Relaxed surfaces of TaNb (Cmmm)

Miller indices refer to the conventional cell with roughly a = 14.4 Å, b = 14.4 Å, c = 5.3 Å. A slab's termination, or an adsorbate's site, needn't be the most stable one. Unless it was free, the lattice is the bulk crystal's, which may come from another functional.

A (331) slab (60 Nb and 60 Ta atoms), relaxed in r2SCAN:
120
Lattice="10.2825 0 0 -0.0294 18.8117 0 0 0 25.7938" pbc="T T F"
Nb 5.681 15.471 7.72
Nb 8.961 2.431 7.806
Ta 9.66 6.054 7.754
Ta 6.436 11.81 7.846
Ta 9.317 8.723 7.873
Ta 6.006 18.099 7.912
Nb 6.92 7.02 7.969
Nb 8.427 16.437 7.968
Nb 3.52 0.302 8.155
Ta 2.403 5.426 8.187
Nb 1.637 9.617 8.194
Ta 2.698 14.806 8.166
Ta 6.297 2.148 8.333
Nb 9.056 11.582 8.254
Nb 5.018 5.08 8.458
Ta 0.076 14.501 8.533
Ta 0.766 1.48 9.14
Ta 7.713 4.613 9.143
Ta 7.661 14.029 9.132
Ta 4.045 7.749 9.245
Ta 4.33 10.847 9.162
Nb 1.051 17.174 9.184
Nb 6.976 9.247 9.285
Nb 8.403 18.663 9.291
Nb 3.354 2.771 9.395
Nb 1.771 12.173 9.385
Ta 0.257 4.305 9.639
Nb 4.847 13.727 9.609
Nb 1.221 7.393 9.731
Ta 3.852 16.801 9.713
Nb 8.87 7.054 10.319
Ta 9.84 10.056 10.348
Ta 6.53 16.45 10.328
Nb 5.575 0.638 10.409
Nb 8.43 2.114 10.66
Nb 6.956 11.513 10.663
Ta 2.696 0.37 10.844
Ta 5.765 3.556 10.795
Nb 3.208 5.064 10.834
Ta 9.625 12.958 10.778
Nb 1.91 14.464 10.832
Ta 6.114 6.585 10.92
Ta 2.421 9.771 10.883
Nb 9.285 16 10.919
Nb 5.078 9.395 11.47
Ta 0.024 18.808 11.454
Nb 1.065 2.8 11.946
Ta 4.051 12.207 11.946
Nb 8.341 4.337 12.029
Nb 7.053 13.742 12.014
Ta 0.601 5.874 12.072
Ta 7.747 9.025 12.114
Ta 4.509 15.268 12.063
Ta 7.655 18.426 12.125
Nb 3.194 7.29 12.291
Nb 1.916 16.693 12.279
Ta 3.815 2.377 12.597
Ta 0.295 8.705 12.602
Nb 1.284 11.783 12.597
Nb 4.81 18.117 12.574
Ta 6.467 2.02 13.197
Nb 5.443 5.092 13.22
Nb 8.969 11.425 13.197
Ta 9.958 14.504 13.192
Nb 8.337 6.515 13.515
Nb 7.059 15.919 13.503
Ta 2.598 4.783 13.669
Ta 5.744 7.941 13.731
Ta 2.507 14.184 13.68
Ta 9.653 17.335 13.722
Nb 1.942 0.06 13.764
Nb 9.218 1.597 13.848
Nb 3.2 9.466 13.78
Ta 6.202 11.002 13.847
Ta 10.23 4.401 14.339
Nb 5.175 13.814 14.324
Ta 7.587 4.027 14.949
Nb 0.968 7.209 14.875
Ta 7.832 13.438 14.911
Ta 4.14 16.624 14.874
Ta 4.517 0.841 14.999
Nb 8.343 8.745 14.961
Ta 0.628 10.251 15.016
Nb 7.045 18.145 14.96
Nb 1.853 2.283 15.134
Nb 3.297 11.696 15.13
Nb 4.708 3.759 15.385
Ta 0.413 13.152 15.446
Ta 3.723 6.759 15.466
Nb 1.383 16.155 15.475
Ta 6.401 6.408 16.081
Nb 9.032 15.816 16.063
Ta 10.025 0.092 16.155
Nb 5.406 9.482 16.184
Nb 6.928 1.626 16.399
Nb 8.482 11.036 16.409
Nb 1.85 4.546 16.503
Nb 3.277 13.962 16.509
Ta 6.208 15.46 16.549
Nb 9.202 6.034 16.61
Ta 5.923 12.362 16.631
Ta 9.516 2.918 16.654
Ta 2.592 9.18 16.662
Ta 2.54 18.596 16.651
Ta 10.177 8.707 17.261
Nb 5.235 18.129 17.335
Ta 3.985 2.249 17.461
Nb 1.197 11.627 17.54
Nb 6.762 4.095 17.639
Ta 7.555 8.403 17.628
Nb 8.616 13.592 17.6
Ta 7.85 17.782 17.607
Nb 1.826 6.772 17.826
Nb 3.333 16.188 17.825
Ta 4.247 5.11 17.882
Ta 3.817 11.399 17.947
Ta 0.936 14.486 17.92
Nb 1.322 1.966 17.988
Ta 0.593 17.155 18.04
Nb 4.572 7.738 18.073

A (110) slab (60 Nb and 60 Ta atoms), relaxed in r2SCAN:
120
Lattice="10.2825 0 0 0 10.5019 0 0 0 35.4649" pbc="T T F"
Nb 5.116 2.625 7.579
Nb 1.249 5.34 8.068
Nb 1.249 10.413 8.068
Ta 2.471 2.625 8.161
Ta 2.569 7.876 8.162
Ta 3.929 0.082 8.761
Ta 10.109 2.625 8.792
Ta 3.929 5.169 8.761
Ta 10.176 7.876 8.804
Nb 6.827 1.318 9.437
Nb 6.827 3.933 9.437
Nb 7.052 6.619 9.487
Nb 7.052 9.134 9.487
Ta 9.554 5.258 9.835
Ta 9.554 10.494 9.835
Ta 4.47 7.876 9.988
Ta 4.369 2.625 10.18
Nb 1.821 1.313 10.754
Nb 1.821 3.938 10.754
Nb 1.873 6.582 10.759
Nb 1.873 9.171 10.759
Nb 4.747 5.286 11.33
Nb 4.747 10.467 11.33
Nb 9.222 2.625 11.42
Nb 9.237 7.876 11.453
Ta 7.615 5.26 11.911
Ta 7.615 10.493 11.911
Ta 6.432 2.625 12.222
Ta 6.444 7.876 12.221
Ta 10.258 0.009 12.595
Ta 10.258 5.242 12.595
Ta 3.796 7.876 12.903
Ta 3.792 2.625 12.971
Ta 2.642 5.253 13.321
Ta 2.642 10.5 13.321
Nb 1.06 2.625 13.681
Nb 1.073 7.876 13.665
Nb 5.476 5.257 13.894
Nb 5.476 10.496 13.894
Nb 8.39 1.322 14.447
Nb 8.39 3.929 14.447
Nb 8.395 6.573 14.453
Nb 8.395 9.179 14.453
Ta 5.809 2.625 15.05
Ta 5.807 7.876 15.039
Ta 0.669 5.255 15.273
Ta 0.669 10.498 15.273
Nb 3.257 1.305 15.893
Nb 3.257 3.946 15.893
Nb 3.262 6.561 15.881
Nb 3.262 9.191 15.881
Ta 0.338 2.625 16.417
Ta 0.348 7.876 16.417
Ta 6.219 0 16.635
Ta 6.219 5.251 16.635
Ta 7.797 2.625 17.029
Ta 7.801 7.876 17.029
Nb 8.97 0 17.378
Nb 8.97 5.251 17.378
Nb 5.123 2.625 17.736
Nb 5.13 7.876 17.729
Nb 1.283 0 18.087
Nb 1.283 5.251 18.087
Ta 2.452 2.625 18.436
Ta 2.456 7.876 18.436
Ta 4.034 0 18.83
Ta 4.034 5.251 18.83
Ta 9.905 2.625 19.048
Ta 9.915 7.876 19.048
Nb 6.991 1.311 19.584
Nb 6.991 3.94 19.584
Nb 6.996 6.556 19.572
Nb 6.996 9.197 19.572
Ta 9.584 0.004 20.192
Ta 9.584 5.247 20.192
Ta 4.446 2.625 20.426
Ta 4.445 7.876 20.415
Nb 1.858 1.322 21.012
Nb 1.858 3.928 21.012
Nb 1.863 6.573 21.018
Nb 1.863 9.18 21.018
Nb 4.777 0.006 21.571
Nb 4.777 5.245 21.571
Nb 9.18 2.625 21.8
Nb 9.193 7.876 21.784
Ta 7.611 0.002 22.144
Ta 7.611 5.249 22.144
Ta 6.462 7.876 22.494
Ta 6.457 2.625 22.562
Ta 10.277 5.26 22.87
Ta 10.277 10.493 22.87
Ta 3.809 2.625 23.244
Ta 3.821 7.876 23.243
Ta 2.638 0.009 23.554
Ta 2.638 5.242 23.554
Nb 1.016 2.625 24.012
Nb 1.031 7.876 24.045
Nb 5.506 0.035 24.135
Nb 5.506 5.216 24.135
Nb 8.38 1.331 24.706
Nb 8.38 3.92 24.706
Nb 8.432 6.564 24.711
Nb 8.432 9.189 24.711
Ta 5.884 7.876 25.285
Ta 5.783 2.625 25.477
Ta 0.699 0.008 25.63
Ta 0.699 5.243 25.63
Nb 3.201 1.368 25.978
Nb 3.201 3.883 25.978
Nb 3.426 6.569 26.028
Nb 3.426 9.184 26.028
Ta 0.077 2.625 26.661
Ta 6.324 5.333 26.704
Ta 0.144 7.876 26.673
Ta 6.324 10.42 26.704
Ta 7.684 2.625 27.303
Ta 7.782 7.876 27.304
Nb 9.004 0.089 27.397
Nb 9.004 5.162 27.397
Nb 5.137 7.876 27.886

A (120) slab (60 Nb and 60 Ta atoms), relaxed in r2SCAN with the first 43 atoms held:
120
Lattice="5.2509 0 0 0 32.544 0 0 0 27.6935" pbc="T T F"
Ta 2.625 18.041 11.63
Nb 1.307 20.723 11.669
Nb 3.944 20.723 11.669
Nb 0 25.545 11.681
Ta 0 30.692 11.872
Ta 0 3.087 12.068
Ta 2.625 23.67 12.076
Nb 0 8.074 12.279
Ta 2.625 26.548 12.375
Ta 0 13.032 12.564
Nb 2.625 29.304 12.564
Nb 0 17.991 12.849
Ta 2.625 32.061 12.753
Ta 2.625 2.395 13.051
Ta 0 22.978 13.059
Ta 0 27.917 13.255
Nb 0 0.52 13.446
Nb 1.307 5.342 13.458
Nb 3.944 5.342 13.458
Ta 2.625 8.024 13.497
Nb 1.319 10.661 13.746
Nb 3.932 10.661 13.746
Nb 2.625 13.722 13.948
Ta 0 15.345 14.069
Ta 2.625 16.547 14.108
Ta 2.625 19.274 14.268
Ta 0 20.476 14.307
Nb 2.625 22.098 14.429
Nb 1.319 25.159 14.63
Nb 3.932 25.159 14.63
Nb 0 2.757 14.93
Ta 2.625 27.797 14.879
Nb 1.307 30.478 14.918
Nb 3.944 30.478 14.918
Ta 0 7.904 15.121
Ta 2.625 0.882 15.325
Ta 0 12.843 15.317
Nb 0 17.83 15.528
Ta 2.625 3.76 15.624
Nb 2.625 6.516 15.812
Ta 0 22.788 15.812
Ta 2.625 9.273 16.001
Nb 0 27.747 16.097
Ta 0 28.233 7.611
Ta 0 0.94 7.845
Nb 2.625 26.922 7.774
Ta 2.625 29.528 7.87
Ta 2.625 32.385 7.973
Nb 2.625 2.481 8.106
Nb 1.417 5.626 8.391
Nb 3.834 5.626 8.391
Ta 2.625 8.315 8.399
Nb 0 15.636 8.6
Nb 1.418 10.998 8.681
Nb 3.832 10.998 8.681
Ta 0 25.843 8.757
Ta 2.625 14.111 8.914
Nb 0 30.81 8.92
Ta 0 20.892 9.004
Ta 2.625 16.833 9.123
Ta 0 3.252 9.217
Nb 2.625 19.614 9.203
Nb 0 8.235 9.528
Ta 2.625 22.266 9.463
Ta 0 13.245 9.765
Ta 2.625 25.306 9.877
Ta 0 18.145 10.135
Nb 0 23.21 10.253
Nb 1.295 28.143 10.251
Nb 3.956 28.143 10.251
Ta 2.625 30.827 10.284
Nb 1.313 0.923 10.502
Nb 3.938 0.923 10.502
Nb 2.625 3.916 10.685
Ta 0 5.574 10.848
Ta 2.625 6.797 10.874
Ta 2.625 9.527 11.017
Ta 0 10.726 11.11
Nb 2.625 12.415 11.182
Nb 1.32 15.412 11.373
Nb 3.931 15.412 11.373
Ta 0 0.219 16.353
Ta 2.625 12.219 16.415
Ta 0 5.129 16.518
Nb 1.316 15.108 16.703
Nb 3.935 15.108 16.703
Nb 0 10.297 16.755
Ta 2.625 17.748 16.803
Nb 1.32 20.397 17.003
Nb 3.931 20.397 17.003
Nb 2.625 23.411 17.197
Ta 0 25.091 17.261
Ta 2.625 26.301 17.363
Ta 2.625 29.029 17.503
Ta 0 30.263 17.499
Nb 1.284 2.398 17.757
Nb 3.967 2.398 17.757
Nb 2.625 31.897 17.765
Nb 1.247 7.698 18.007
Nb 4.004 7.698 18.007
Nb 0 12.629 18.141
Ta 2.625 4.996 18.247
Ta 0 17.686 18.26
Ta 2.625 10.453 18.546
Ta 0 22.58 18.612
Nb 0 27.607 18.811
Ta 2.625 13.578 18.943
Ta 0 0.038 19.104
Nb 0 5.114 19.192
Nb 2.625 16.213 19.209
Ta 2.625 19.002 19.275
Ta 0 9.961 19.418
Ta 0 14.941 19.383
Ta 2.625 21.722 19.453
Nb 1.415 24.856 19.692
Nb 3.836 24.856 19.692
Nb 0 20.206 19.778
Nb 1.355 30.139 19.929
Nb 3.896 30.139 19.929
Ta 2.625 27.545 20.015

A (210) slab (60 Nb and 60 Ta atoms), relaxed in r2SCAN:
120
Lattice="5.2509 0 0 0 32.4882 0 0 0 27.7624" pbc="T T F"
Ta 2.625 24.954 7.565
Nb 0 26.169 7.732
Ta 0 23.479 7.922
Ta 0 17.709 8.069
Nb 1.214 20.342 8.129
Nb 4.037 20.342 8.129
Ta 2.625 10.438 8.357
Nb 1.229 15.113 8.447
Nb 4.022 15.113 8.447
Ta 2.625 0.284 8.56
Nb 2.625 5.214 8.57
Nb 0 11.962 8.566
Ta 2.625 27.419 8.666
Ta 0 9.303 8.768
Ta 0 6.505 8.919
Nb 2.625 22.725 8.932
Ta 0 3.848 9.083
Ta 2.625 17.789 9.3
Nb 0 0.747 9.426
Ta 2.625 12.844 9.524
Nb 2.625 7.963 9.784
Ta 0 27.755 9.831
Ta 2.625 2.906 9.873
Nb 1.37 30.495 9.954
Nb 3.881 30.495 9.954
Nb 1.312 25.067 10.245
Nb 3.939 25.067 10.245
Ta 0 22.091 10.426
Nb 0 19.194 10.628
Ta 2.625 20.437 10.603
Nb 0 16.534 10.786
Ta 0 13.644 10.928
Ta 2.625 15.325 10.912
Nb 1.305 10.666 11.091
Nb 3.946 10.666 11.091
Ta 2.625 0.525 11.254
Nb 1.314 5.359 11.333
Nb 3.937 5.359 11.333
Ta 0 8.015 11.261
Nb 2.625 27.813 11.433
Nb 0 2.473 11.581
Ta 2.625 22.913 11.811
Ta 0 32.06 12.019
Ta 2.625 17.965 12.078
Ta 0 29.261 12.176
Nb 2.625 12.999 12.333
Ta 0 26.533 12.424
Ta 2.625 8.076 12.524
Ta 2.625 3.076 12.701
Nb 0 23.63 12.778
Nb 2.625 30.632 12.85
Ta 2.625 25.516 13.093
Nb 1.32 20.655 13.219
Nb 3.931 20.655 13.219
Ta 0 17.981 13.256
Nb 1.3 15.348 13.537
Nb 3.951 15.348 13.537
Ta 0 12.31 13.701
Nb 0 9.467 13.826
Ta 2.625 10.706 13.78
Nb 0 6.814 13.936
Ta 2.625 5.575 13.983
Ta 0 3.972 14.061
Nb 1.3 0.933 14.225
Nb 3.951 0.933 14.225
Nb 1.32 28.114 14.543
Nb 3.931 28.114 14.543
Ta 0 30.788 14.506
Ta 2.625 23.254 14.67
Nb 2.625 18.137 14.912
Nb 0 25.14 14.985
Ta 2.625 13.206 15.061
Ta 2.625 8.205 15.239
Ta 0 22.237 15.338
Nb 2.625 3.282 15.43
Ta 0 19.509 15.586
Ta 0 16.71 15.743
Ta 2.625 30.805 15.685
Ta 2.625 25.856 15.951
Nb 0 13.808 16.181
Nb 2.625 20.957 16.33
Nb 1.314 10.922 16.429
Nb 3.937 10.922 16.429
Ta 0 8.266 16.501
Ta 2.625 15.756 16.509
Nb 1.305 5.616 16.672
Nb 3.946 5.616 16.672
Ta 0 2.638 16.835
Ta 2.625 0.956 16.85
Nb 0 32.236 16.976
Nb 0 29.575 17.134
Ta 2.625 28.332 17.159
Ta 0 26.679 17.336
Nb 1.312 23.703 17.518
Nb 3.939 23.703 17.518
Nb 1.37 18.275 17.808
Nb 3.881 18.275 17.808
Ta 2.625 13.375 17.889
Ta 0 21.015 17.932
Nb 2.625 8.319 17.978
Ta 2.625 3.437 18.239
Nb 0 15.534 18.336
Ta 2.625 30.98 18.462
Ta 0 12.434 18.679
Ta 0 9.776 18.843
Nb 2.625 26.044 18.83
Ta 0 6.978 18.994
Ta 2.625 21.351 19.096
Nb 0 4.319 19.196
Nb 2.625 11.067 19.193
Ta 2.625 15.997 19.202
Nb 1.229 1.169 19.315
Nb 4.022 1.169 19.315
Ta 2.625 5.844 19.406
Nb 1.214 28.428 19.633
Nb 4.037 28.428 19.633
Ta 0 31.06 19.694
Ta 0 25.291 19.84
Nb 0 22.601 20.03
Ta 2.625 23.816 20.197

A (401) slab (60 Nb and 60 Ta atoms), relaxed in r2SCAN with the first 49 atoms held:
120
Lattice="14.5208 0 0 7.2604 12.7791 0 0 0 26.4683" pbc="T T F"
Ta 5.861 9.097 10.967
Ta 8.659 9.097 10.967
Ta 11.571 9.056 11.027
Ta 17.471 9.056 11.027
Nb 12.053 5.841 11.055
Nb 16.988 5.841 11.055
Nb 2.631 0.907 11.249
Nb 11.89 0.907 11.249
Ta 12.142 11.816 11.654
Ta 16.9 11.816 11.654
Ta 7.26 11.729 11.779
Nb 14.521 10.019 11.931
Nb 5.714 1.991 12.001
Nb 8.807 1.991 12.001
Nb 14.521 1.991 12.001
Nb 7.26 6.742 12.071
Ta 14.521 5.032 12.222
Ta 4.881 4.945 12.348
Ta 9.64 4.945 12.348
Nb 2.631 3.075 12.752
Nb 11.89 3.075 12.752
Nb 9.728 10.92 12.946
Nb 19.314 10.92 12.946
Ta 10.211 7.706 12.974
Ta 13.122 7.664 13.035
Ta 15.92 7.664 13.035
Ta 18.831 7.706 12.974
Nb 14.521 12.187 13.434
Ta 7.26 4.149 13.497
Nb 7.26 8.89 13.56
Ta 1.399 0.634 13.959
Ta 4.31 0.592 14.019
Ta 10.211 0.592 14.019
Ta 13.122 0.634 13.959
Nb 12.053 10.157 14.047
Nb 16.988 10.157 14.047
Nb 11.89 5.223 14.241
Nb 17.152 5.223 14.241
Ta 4.881 3.352 14.645
Ta 9.64 3.352 14.645
Ta 14.521 3.265 14.771
Nb 7.26 1.555 14.923
Nb 5.714 6.306 14.993
Nb 8.807 6.306 14.993
Nb 14.521 6.306 14.993
Nb 7.26 11.057 15.063
Ta 14.521 9.347 15.214
Ta 9.64 9.26 15.34
Ta 19.402 9.26 15.34
Ta 14.521 8.544 7.733
Nb 14.521 3.097 7.769
Nb 14.521 12.405 7.809
Ta 5.906 4.877 8.141
Ta 8.615 4.877 8.141
Nb 2.561 1.587 8.328
Nb 11.96 1.587 8.328
Ta 11.789 4.811 8.27
Ta 17.252 4.811 8.27
Nb 9.834 9.048 8.454
Nb 19.208 9.048 8.454
Ta 12.223 7.546 8.658
Ta 16.818 7.546 8.658
Nb 7.26 10.487 8.885
Nb 14.521 5.659 8.985
Ta 7.26 7.434 9.028
Nb 7.26 2.267 9.066
Nb 13 10.455 9.118
Nb 16.041 10.455 9.118
Ta 4.907 0.55 9.255
Ta 9.614 0.55 9.255
Ta 14.521 0.715 9.461
Nb 9.835 11.469 9.752
Nb 19.207 11.469 9.752
Ta 4.336 3.37 9.939
Ta 10.185 3.37 9.939
Nb 4.807 6.587 9.982
Nb 9.714 6.587 9.982
Ta 13.11 3.313 10.108
Ta 15.932 3.313 10.108
Nb 7.26 4.526 10.542
Nb 14.521 7.862 10.47
Ta 14.521 12.624 10.558
Nb 11.894 7.453 15.74
Nb 17.148 7.453 15.74
Nb 2.435 2.451 15.945
Nb 12.086 2.451 15.945
Ta 13.127 11.925 16.041
Ta 15.915 11.925 16.041
Ta 10.191 12.08 16.016
Ta 18.851 12.08 16.016
Nb 7.26 3.747 16.412
Nb 14.521 0.492 16.476
Ta 7.26 8.449 16.54
Nb 4.784 1.693 16.981
Nb 9.737 1.693 16.981
Ta 4.288 4.953 17.041
Ta 10.233 4.953 17.041
Ta 13.086 4.995 17.019
Ta 15.955 4.995 17.019
Nb 11.87 9.636 17.294
Nb 17.172 9.636 17.294
Ta 14.521 7.629 17.502
Ta 4.912 7.693 17.71
Ta 9.609 7.693 17.71
Nb 8.749 10.685 17.782
Nb 20.292 10.685 17.782
Ta 7.26 0.847 17.947
Nb 14.521 2.785 17.93
Nb 7.26 5.919 17.877
Nb 14.521 10.508 18.054
Ta 2.069 0.708 18.338
Ta 12.452 0.708 18.338
Nb 11.793 12.226 18.517
Nb 17.248 12.226 18.517
Nb 11.934 6.948 18.57
Nb 17.107 6.948 18.57
Ta 2.898 3.232 18.671
Ta 11.623 3.232 18.671
Ta 5.927 3.403 18.818
Ta 8.594 3.403 18.818

A (041) slab (60 Nb and 60 Ta atoms), relaxed in r2SCAN with the first 46 atoms held:
120
Lattice="14.5624 0 0 -7.2812 12.7673 0 0 0 26.9395" pbc="T T F"
Nb 7.281 12.156 11.386
Ta -1.55 4.129 11.465
Ta 1.55 4.129 11.465
Ta 7.281 4.129 11.465
Nb 0 8.869 11.544
Nb 7.281 7.168 11.686
Ta -2.382 7.084 11.807
Ta 2.382 7.084 11.807
Nb 4.632 5.214 12.215
Nb 9.931 5.214 12.215
Ta 4.825 0.291 12.399
Ta 9.737 0.291 12.399
Nb -2.971 9.851 12.421
Nb 2.971 9.851 12.421
Ta 5.883 9.801 12.494
Ta 8.679 9.801 12.494
Nb 0 1.558 12.886
Nb 0 6.288 12.958
Nb 0 11.019 13.03
Ta 5.883 2.776 13.422
Ta 8.679 2.776 13.422
Nb 2.971 2.726 13.495
Nb 11.592 2.726 13.495
Ta -4.825 12.285 13.517
Ta 4.825 12.285 13.517
Nb 4.632 7.363 13.701
Nb 9.931 7.363 13.701
Ta -2.382 5.493 14.109
Ta 2.382 5.493 14.109
Nb 7.281 5.409 14.23
Nb 0 3.708 14.372
Nb 7.281 0.421 14.53
Ta -1.55 8.448 14.451
Ta 1.55 8.448 14.451
Ta 7.281 8.448 14.451
Nb 7.281 11.487 14.672
Ta -2.382 11.403 14.793
Ta 2.382 11.403 14.793
Nb -4.632 9.533 15.201
Nb 4.632 9.533 15.201
Nb 4.31 1.403 15.407
Nb 10.252 1.403 15.407
Ta 4.825 4.611 15.385
Ta 9.737 4.611 15.385
Ta 1.398 1.353 15.48
Ta 13.165 1.353 15.48
Ta -1.303 7.004 7.601
Ta 1.303 7.004 7.601
Nb 4.435 7.263 7.779
Nb 10.128 7.263 7.779
Nb -2.703 11.128 7.955
Nb 2.703 11.128 7.955
Ta -5.132 9.734 8.17
Ta 5.132 9.734 8.17
Nb 0 9.563 8.415
Ta 0 12.603 8.472
Nb 0 4.44 8.636
Nb 7.281 7.622 8.621
Ta -5.682 12.595 8.754
Ta 5.682 12.595 8.754
Ta 2.514 2.902 8.885
Ta 12.048 2.902 8.885
Nb 7.281 2.746 8.963
Nb 4.62 0.721 9.335
Nb 9.942 0.721 9.335
Nb -2.945 5.665 9.428
Nb 2.945 5.665 9.428
Ta 5.833 5.385 9.455
Ta 8.73 5.385 9.455
Ta -2.455 8.75 9.45
Ta 2.455 8.75 9.45
Nb 0 2.014 9.87
Nb 7.281 9.956 9.967
Nb 0 6.668 10.052
Ta 4.856 7.944 10.53
Ta 9.706 7.944 10.53
Nb -4.323 11.133 10.504
Nb 4.323 11.133 10.504
Ta -1.384 11.234 10.456
Ta 1.384 11.234 10.456
Nb 4.631 2.977 10.718
Nb 9.932 2.977 10.718
Ta 2.345 1.213 11.111
Ta 12.217 1.213 11.111
Nb 7.281 1.095 11.226
Nb 0 5.878 15.893
Nb 0 10.627 15.902
Nb 7.281 2.634 15.998
Ta 5.859 7.098 16.347
Ta 8.703 7.098 16.347
Ta 2.444 3.852 16.476
Ta 12.118 3.852 16.476
Nb -2.941 7.051 16.46
Nb 2.941 7.051 16.46
Nb -4.65 11.8 16.678
Nb 4.65 11.8 16.678
Nb 7.281 9.661 17.029
Ta -2.388 9.932 17.228
Ta 2.388 9.932 17.228
Ta 5.8 0.1 17.314
Ta 8.762 0.1 17.314
Nb 0 8.092 17.33
Nb 0 2.964 17.511
Nb 7.281 4.835 17.506
Ta 7.281 12.693 17.486
Ta 4.96 3.004 17.775
Ta 9.602 3.004 17.775
Nb 2.642 1.359 17.987
Nb 11.921 1.359 17.987
Ta -4.754 8.843 18.19
Ta 4.754 8.843 18.19
Ta -1.405 5.513 18.432
Ta 1.405 5.513 18.432
Nb 4.391 5.882 18.39
Nb 10.172 5.882 18.39
Nb 0 10.729 18.61
Nb 7.281 2.032 18.773
Nb 7.281 7.324 18.768
Ta -2.343 7.89 19.085
Ta 2.343 7.89 19.085

A (111) slab (45 Nb and 45 Ta atoms), relaxed in r2SCAN with the first 32 atoms held:
90
Lattice="10.2825 0 0 -0.0294 11.5456 0 0 0 28.9289" pbc="T T F"
Ta 0.69 4.768 12.126
Ta 4.427 10.541 12.126
Ta 9.909 9.335 12.742
Nb 5.488 3.543 12.752
Nb 1.876 0.122 13.018
Ta 2.67 3.01 13.024
Nb 3.269 5.902 13.015
Ta 2.452 8.777 13.027
Ta 0 2.388 13.342
Nb 5.127 8.161 13.342
Ta 7.613 1.767 13.659
Nb 8.406 4.654 13.665
Ta 7.801 7.545 13.656
Nb 6.984 10.42 13.669
Nb 4.795 1.234 13.931
Ta 0.344 6.987 13.941
Ta 9.592 0.009 14.557
Ta 5.826 5.78 14.557
Nb 1.092 4.557 15.182
Ta 4.029 10.33 15.182
Nb 1.876 1.322 15.367
Nb 3.269 7.101 15.363
Ta 3.822 3.898 15.518
Nb 1.281 9.667 15.52
Ta 6.46 3.266 15.841
Nb 8.972 9.043 15.839
Nb 7.014 0.063 15.996
Nb 8.406 5.843 15.993
Nb 9.191 2.607 16.178
Ta 6.224 8.38 16.178
Ta 4.457 1.384 16.802
Ta 0.69 7.156 16.803
Ta 0.672 2.498 7.663
Ta 9.978 7.1 8.334
Ta 2.642 0.614 8.352
Nb 5.544 1.251 8.351
Nb 3.139 3.302 8.444
Ta 2.424 6.272 8.416
Nb 1.928 8.965 8.464
Nb 5.093 5.869 8.574
Ta 0.036 11.503 8.559
Ta 7.835 5.13 8.933
Ta 7.537 10.893 8.943
Nb 6.931 7.745 9.048
Nb 8.5 2.027 9.073
Ta 0.316 4.622 9.402
Nb 4.745 10.479 9.37
Ta 5.801 3.442 9.874
Ta 9.541 9.199 9.899
Nb 1.051 2.109 10.519
Ta 4.053 7.931 10.489
Nb 1.848 10.455 10.631
Nb 3.264 4.718 10.662
Nb 1.303 7.266 10.844
Ta 3.803 1.498 10.852
Ta 6.476 0.884 11.15
Nb 8.944 6.624 11.147
Nb 6.994 9.225 11.24
Nb 8.366 3.478 11.27
Ta 6.187 5.975 11.448
Nb 9.215 0.207 11.46
Ta 9.94 0.195 17.448
Nb 5.515 5.981 17.457
Ta 2.671 5.38 17.634
Nb 1.888 2.495 17.727
Ta 2.431 11.156 17.698
Nb 3.245 8.281 17.816
Ta 0.012 4.743 18.004
Nb 5.109 10.546 17.967
Ta 7.782 9.939 18.246
Ta 7.631 4.142 18.274
Nb 6.993 1.292 18.368
Nb 8.406 7.067 18.456
Nb 4.769 3.637 18.552
Ta 0.339 9.425 18.769
Ta 9.601 2.388 19.336
Ta 5.764 8.244 19.42
Nb 0.999 6.888 19.631
Ta 4.085 1.189 19.674
Ta 3.833 6.116 20.028
Nb 1.299 0.53 20.078
Nb 2.077 3.822 20.063
Nb 3.258 9.808 20.084
Ta 6.401 5.58 20.296
Nb 8.93 11.412 20.34
Nb 9.173 4.998 20.547
Ta 6.232 10.846 20.526
Nb 8.344 8.623 20.625
Nb 6.74 2.705 20.66
Ta 4.428 3.571 21.377
